Relaxed structures from a DFT study of gaseous ZrCpMe; name: (cyclopentadienyl)(methyl)zirconium

They can include metastable forms and fragments. An ion may have rearranged or come apart. Learned potentials proposed many of the starting structures.

The neutral form of ZrCpMe (6 C, 8 H and 1 Zr atoms, triplet), relaxed in ωB97X-D3(BJ):
15
pbc="F F F"
Zr 0.721 0.106 -0.303
C -1.547 -0.765 -0.196
C -1.733 0.624 -0.447
C -1.292 1.339 0.691
C -0.825 0.41 1.65
C -0.982 -0.899 1.11
H -1.845 -1.582 -0.854
H -2.158 1.061 -1.351
H -1.293 2.424 0.802
H -0.434 0.653 2.638
H -0.772 -1.836 1.627
C 2.754 -0.334 -1.215
H 2.941 -1.406 -1.414
H 2.888 0.193 -2.181
H 3.578 0.011 -0.557

The cation of ZrCpMe (6 C, 8 H and 1 Zr atoms, charge +1, doublet), relaxed in ωB97X-D3(BJ):
15
pbc="F F F"
Zr 0.55 0.037 1.176
C 1.697 -0.465 -0.94
C 1.499 0.936 -0.899
C 0.1 1.19 -0.885
C -0.567 -0.068 -0.929
C 0.424 -1.094 -0.948
H 2.662 -0.977 -0.952
H 2.285 1.695 -0.877
H -0.376 2.172 -0.887
H -1.644 -0.219 -0.976
H 0.239 -2.168 -1.006
C -1.477 -0.203 1.862
H -1.289 -0.007 2.948
H -2.314 0.434 1.543
H -1.787 -1.262 1.77

The anion of ZrCpMe (6 C, 8 H and 1 Zr atoms, charge -1, quartet), relaxed in ωB97X-D3(BJ):
15
pbc="F F F"
Zr 0.706 0.245 -0.272
C -1.517 -0.749 -0.215
C -1.738 0.644 -0.445
C -1.323 1.354 0.719
C -0.835 0.407 1.667
C -0.959 -0.896 1.094
H -1.769 -1.56 -0.901
H -2.175 1.084 -1.342
H -1.369 2.434 0.86
H -0.461 0.635 2.666
H -0.709 -1.839 1.585
C 2.761 -0.366 -1.227
H 2.832 -1.449 -1.46
H 2.945 0.181 -2.176
H 3.61 -0.125 -0.552
